Relaxed structures: R-3c IrF3(0001) on R-3c Ga2O3(0001)

2 cells of IrF3(0001) on 2 of Ga2O3(0001), with [1-210] along [1-210]; the film is strained by +2.0% and +2.0% in the plane and −2.8% along its normal. The learned potential PET-MAD placed the film on the substrate, for up to three pairs of terminations. DFT then relaxed up to 6 Å on each side of the interface, with the rest of the substrate held and the rest of the film rigid, and the same atoms of each slab alone.

The interface (48 F, 32 Ga, 16 Ir and 48 O atoms), relaxed in r2SCAN+rVV10:
144
Lattice="4.9855 0 0 0 8.6351 0 0 0 48" pbc="T T F"
Ga 0 2.878 6.742
Ga 2.492 7.196 6.742
O 1.554 0.06 6.877
O 4.154 1.317 6.877
O 1.766 2.94 6.876
O 4.047 4.377 6.877
O 1.662 5.634 6.877
O 4.259 7.258 6.876
Ga 2.492 1.438 7.766
Ga 4.984 5.756 7.766
Ga 4.985 0 8.119
Ga 2.492 4.318 8.119
O 3.268 0.106 9.116
O 0.952 1.434 9.117
O 3.258 2.776 9.116
O 0.775 4.424 9.116
O 3.445 5.751 9.117
O 0.765 7.094 9.116
Ga 4.985 2.879 9.973
Ga 2.492 7.196 9.973
Ga 2.493 1.44 10.535
Ga 0 5.757 10.535
O 4.229 1.568 11.366
O 1.513 2.878 11.366
O 4.229 4.188 11.366
O 1.736 5.886 11.366
O 4.005 7.196 11.366
O 1.736 8.506 11.366
Ga 0 0 12.19
Ga 2.493 4.318 12.19
Ga 0 2.878 12.779
Ga 2.493 7.196 12.779
O 3.473 0 13.603
O 0.756 1.31 13.603
O 3.249 3.008 13.603
O 0.98 4.318 13.603
O 3.249 5.628 13.603
O 0.756 7.325 13.603
Ga 2.493 1.439 14.427
Ga 0 5.757 14.427
Ga 0 0 15.016
Ga 2.493 4.318 15.016
O 1.736 0.129 15.84
O 4.005 1.439 15.84
O 1.736 2.749 15.84
O 4.229 4.447 15.84
O 1.513 5.757 15.84
O 4.229 7.067 15.84
Ga 0 2.878 16.664
Ga 2.493 7.196 16.664
Ga 2.493 1.439 17.253
Ga 0 5.757 17.253
O 0.765 1.578 18.066
O 3.473 2.882 18.069
O 0.755 4.198 18.091
O 3.241 5.88 18.073
O 0.976 7.196 18.073
O 3.254 8.498 18.056
Ga 0.006 0.021 18.863
Ga 2.492 4.302 18.903
Ga 4.981 2.859 19.512
Ga 2.495 7.219 19.465
O 4.176 1.303 20.253
O 1.715 3.028 20.348
O 4.002 4.34 20.297
O 1.779 5.641 20.35
O 4.233 7.275 20.278
O 1.516 8.618 20.311
Ga 0.03 5.727 21.028
Ga 2.483 1.485 21.339
Ga 4.955 8.63 21.598
Ga 2.477 4.335 21.768
O 3.328 0.134 22.466
O 0.924 1.319 22.483
O 3.278 2.857 22.501
O 0.69 6.996 22.538
O 0.672 4.397 22.572
O 3.327 5.832 22.712
Ga 2.401 7.425 23.149
Ga 4.947 2.641 23.262
Ir 4.923 5.711 23.936
F 4.08 1.75 24.814
F 1.2 2.967 24.773
F 1.75 8.207 24.756
F 1.625 5.601 25.12
F 4.046 7.155 25.083
F 4.013 4.402 25.207
Ir 4.841 2.898 26.247
Ir 2.414 7.059 26.269
F 0.703 1.33 27.214
F 0.717 7.088 27.345
F 3.223 8.576 27.311
F 3.242 2.782 27.472
F 0.68 4.265 27.491
F 3.244 5.771 27.556
Ir 4.887 8.574 28.449
Ir 2.388 4.247 28.549
F 4.072 1.38 29.596
F 1.52 2.77 29.588
F 4.07 4.216 29.642
F 1.575 5.731 29.626
F 4.063 7.174 29.641
F 1.575 8.57 29.576
Ir 2.398 1.373 30.724
Ir 4.891 5.691 30.724
F 0.717 1.347 31.823
F 3.212 2.839 31.827
F 0.772 4.256 31.831
F 3.21 5.664 31.823
F 0.719 7.157 31.827
F 3.264 8.573 31.831
Ir 4.891 2.814 32.929
Ir 2.398 7.132 32.929
F 4.026 1.377 34.036
F 1.584 2.786 34.028
F 4.074 4.281 34.028
F 1.534 5.695 34.036
F 4.077 7.104 34.028
F 1.581 8.599 34.028
Ir 2.398 4.252 35.134
Ir 4.891 8.569 35.134
F 0.719 1.4 36.237
F 3.264 2.817 36.241
F 0.717 4.225 36.233
F 3.212 5.717 36.237
F 0.772 7.134 36.241
F 3.21 8.543 36.233
Ir 4.911 5.715 37.333
Ir 2.387 1.359 37.389
F 4.085 1.436 38.447
F 1.647 5.777 38.369
F 4.128 7.26 38.353
F 4.05 4.329 38.502
F 1.53 2.744 38.59
F 1.638 8.482 38.576
Ir 4.812 2.833 39.691
Ir 2.658 7.138 39.67
F 3.42 8.545 40.638
F 0.512 1.469 40.804
F 3.144 3.174 40.78
F 3.924 6.069 40.84
Ir 2.263 4.97 40.941
F 0.54 4.052 41.093
F 1.375 6.808 41.181

The strained slab of R-3c IrF3(0001) alone (48 F and 16 Ir atoms), relaxed in r2SCAN+rVV10:
64
Lattice="4.9855 0 0 0 8.6351 0 0 0 30.72" pbc="T T F"
F 1.965 5.17 6.589
F 1.385 7.896 7.503
Ir 0.612 6.023 7.562
F 4.618 4.303 7.828
F 4.244 1.508 8.049
F 3.893 6.978 8.037
F 1.682 2.732 8.179
Ir 0.066 2.817 9.114
Ir 2.229 6.997 9.095
F 0.73 1.325 10.278
F 3.379 2.881 10.306
F 0.821 4.289 10.278
F 3.235 8.468 10.274
F 3.198 5.771 10.365
F 0.681 7.079 10.363
Ir 2.446 4.258 11.429
Ir 4.856 8.56 11.425
F 4.066 1.399 12.535
F 1.587 2.796 12.514
F 1.56 8.574 12.544
F 4.107 4.224 12.554
F 1.59 5.691 12.553
F 4.028 7.136 12.578
Ir 2.411 1.373 13.663
Ir 4.904 5.691 13.663
F 0.73 1.346 14.762
F 3.225 2.838 14.766
F 0.784 4.255 14.77
F 3.222 5.664 14.762
F 0.732 7.156 14.766
F 3.277 8.573 14.77
Ir 4.903 2.814 15.868
Ir 2.411 7.131 15.868
F 4.039 1.377 16.975
F 1.597 2.786 16.966
F 4.087 4.281 16.966
F 1.546 5.694 16.975
F 4.09 7.104 16.966
F 1.594 8.598 16.966
Ir 2.411 4.251 18.073
Ir 4.904 8.569 18.073
F 0.732 1.399 19.176
F 3.277 2.816 19.18
F 0.73 4.225 19.172
F 3.225 5.717 19.176
F 0.784 7.134 19.18
F 3.222 8.542 19.172
Ir 2.4 1.359 20.328
Ir 4.924 5.714 20.272
F 1.659 5.776 21.308
F 4.141 7.26 21.292
F 4.098 1.435 21.386
F 4.063 4.328 21.441
F 1.543 2.743 21.529
F 1.65 8.482 21.514
Ir 4.825 2.832 22.63
Ir 2.671 7.138 22.609
F 3.433 8.544 23.577
F 0.525 1.468 23.743
F 3.157 3.173 23.719
F 3.937 6.068 23.779
Ir 2.276 4.969 23.88
F 0.553 4.052 24.032
F 1.388 6.807 24.12

The interface (48 F, 32 Ga, 16 Ir and 48 O atoms), relaxed in r2SCAN+rVV10:
144
Lattice="4.9855 0 0 0 8.6351 0 0 0 48" pbc="T T F"
Ga 0 2.878 6.703
Ga 2.492 7.196 6.703
O 1.554 0.06 6.838
O 4.154 1.317 6.838
O 1.766 2.94 6.837
O 4.047 4.377 6.838
O 1.662 5.634 6.838
O 4.259 7.258 6.837
Ga 2.492 1.438 7.726
Ga 4.984 5.756 7.726
Ga 4.985 0 8.08
Ga 2.492 4.318 8.08
O 3.268 0.106 9.076
O 0.952 1.434 9.078
O 3.258 2.776 9.076
O 0.775 4.424 9.076
O 3.445 5.751 9.078
O 0.765 7.094 9.076
Ga 4.985 2.879 9.933
Ga 2.492 7.196 9.933
Ga 2.493 1.44 10.496
Ga 0 5.757 10.496
O 4.229 1.568 11.327
O 1.513 2.878 11.327
O 4.229 4.188 11.327
O 1.736 5.886 11.327
O 4.005 7.196 11.327
O 1.736 8.506 11.327
Ga 0 0 12.151
Ga 2.493 4.318 12.151
Ga 0 2.878 12.74
Ga 2.493 7.196 12.74
O 3.473 0 13.564
O 0.756 1.31 13.564
O 3.249 3.008 13.564
O 0.98 4.318 13.564
O 3.249 5.628 13.564
O 0.756 7.325 13.564
Ga 2.493 1.439 14.388
Ga 0 5.757 14.388
Ga 0 0 14.977
Ga 2.493 4.318 14.977
O 1.736 0.129 15.801
O 4.005 1.439 15.801
O 1.736 2.749 15.801
O 4.229 4.447 15.801
O 1.513 5.757 15.801
O 4.229 7.067 15.801
Ga 0 2.878 16.625
Ga 2.493 7.196 16.625
Ga 2.493 1.439 17.213
Ga 0 5.757 17.213
O 0.761 1.558 18.034
O 3.48 2.867 18.023
O 0.775 4.181 18.03
O 3.249 5.895 18.031
O 0.986 7.213 18.029
O 3.231 8.495 18.018
Ga 4.956 8.634 18.745
Ga 2.507 4.312 18.859
Ga 0.022 2.869 19.471
Ga 2.508 7.2 19.472
O 4.211 1.285 20.237
O 4.012 4.317 20.209
O 4.301 7.3 20.242
O 1.741 2.953 20.303
O 1.708 5.675 20.264
O 1.672 0.048 20.371
Ga 4.972 5.692 21.188
Ga 0.056 0.026 21.429
Ga 2.547 1.478 21.372
Ga 2.506 4.284 21.651
O 0.845 4.519 22.441
O 3.473 5.709 22.394
O 3.321 2.802 22.472
O 0.807 1.437 22.617
O 0.797 7.391 22.684
O 3.474 8.624 22.731
Ga 2.541 7.033 23.139
Ga 0.004 3.119 23.257
Ir 0.076 0.123 24.036
F 1.294 2.91 24.762
F 4.104 4.04 24.77
F 1.995 6.248 24.783
F 1.757 0.264 25.2
F 4.253 7.329 25.213
F 4.122 1.466 25.252
Ir 4.946 2.987 26.25
Ir 2.575 7.43 26.313
F 0.818 4.562 27.206
F 3.377 5.912 27.349
F 0.868 7.417 27.377
F 0.813 1.655 27.511
F 3.364 3.094 27.493
F 3.366 0.107 27.602
Ir 0.051 5.934 28.484
Ir 2.514 1.64 28.584
F 1.654 3.119 29.624
F 4.209 4.505 29.638
F 1.722 5.95 29.614
F 1.709 0.158 29.666
F 4.193 1.656 29.682
F 4.21 7.33 29.684
Ir 0.041 0.19 30.764
Ir 2.534 4.508 30.764
F 3.347 0.218 31.862
F 0.905 1.627 31.87
F 3.35 3.041 31.862
F 0.855 4.536 31.862
F 3.398 5.945 31.87
F 0.858 7.359 31.862
Ir 0.041 3.07 32.969
Ir 2.534 7.388 32.969
F 1.667 0.188 34.076
F 4.212 1.605 34.072
F 1.722 3.097 34.068
F 4.16 4.505 34.076
F 1.72 5.922 34.072
F 4.215 7.415 34.068
Ir 2.534 1.629 35.173
Ir 0.041 5.947 35.173
F 3.35 0.163 36.272
F 0.855 1.657 36.272
F 3.398 3.067 36.28
F 0.858 4.48 36.272
F 3.347 5.975 36.272
F 0.905 7.384 36.28
Ir 0.061 0.17 37.371
Ir 2.524 4.524 37.428
F 1.78 0.106 38.412
F 4.27 7.259 38.394
F 4.188 1.556 38.539
F 4.221 4.452 38.487
F 1.671 3.14 38.633
F 1.775 6.034 38.616
Ir 4.95 3.051 39.728
Ir 2.797 7.375 39.71
F 3.565 5.966 40.671
F 3.287 2.704 40.825
F 0.66 4.41 40.84
F 4.063 8.436 40.881
Ir 2.404 0.909 40.981
F 0.68 1.827 41.12
F 1.514 7.71 41.221

The strained slab of R-3c IrF3(0001) alone (48 F and 16 Ir atoms), relaxed in r2SCAN+rVV10:
64
Lattice="4.9855 0 0 0 8.6351 0 0 0 30.72" pbc="T T F"
F 2.1 0.719 6.587
F 1.519 6.628 7.5
Ir 0.746 8.501 7.561
F 4.754 1.587 7.827
F 4.379 4.383 8.047
F 4.028 7.545 8.035
F 1.815 3.16 8.178
Ir 0.2 3.074 9.113
Ir 2.364 7.527 9.092
F 0.955 1.602 10.276
F 3.513 3.01 10.305
F 0.865 4.566 10.277
F 3.368 6.057 10.273
F 3.331 0.118 10.364
F 0.815 7.444 10.36
Ir 2.58 1.632 11.428
Ir 0.004 5.964 11.423
F 1.72 3.094 12.512
F 4.199 4.491 12.533
F 1.694 5.95 12.542
F 1.723 0.2 12.552
F 4.241 1.665 12.552
F 4.162 7.389 12.576
Ir 0.051 0.199 13.662
Ir 2.543 4.517 13.662
F 3.357 0.227 14.761
F 0.915 1.636 14.769
F 3.36 3.05 14.761
F 0.864 4.545 14.761
F 3.408 5.954 14.769
F 0.867 7.367 14.761
Ir 0.051 3.079 15.867
Ir 2.543 7.397 15.867
F 1.677 0.197 16.974
F 4.222 1.614 16.97
F 1.732 3.106 16.966
F 4.17 4.514 16.974
F 1.729 5.931 16.97
F 4.224 7.423 16.966
Ir 2.543 1.638 18.072
Ir 0.051 5.956 18.072
F 3.36 0.171 19.171
F 0.864 1.666 19.17
F 3.408 3.075 19.179
F 0.867 4.489 19.171
F 3.357 5.984 19.17
F 0.915 7.393 19.179
Ir 0.071 0.178 20.27
Ir 2.534 4.533 20.327
F 1.789 0.114 21.311
F 4.28 7.267 21.292
F 4.197 1.565 21.438
F 4.231 4.461 21.386
F 1.68 3.148 21.531
F 1.784 6.043 21.514
Ir 4.96 3.06 22.627
Ir 2.806 7.384 22.608
F 3.575 5.975 23.57
F 3.297 2.713 23.723
F 0.669 4.419 23.739
F 4.072 8.445 23.779
Ir 2.414 0.917 23.88
F 0.69 1.836 24.018
F 1.524 7.719 24.119
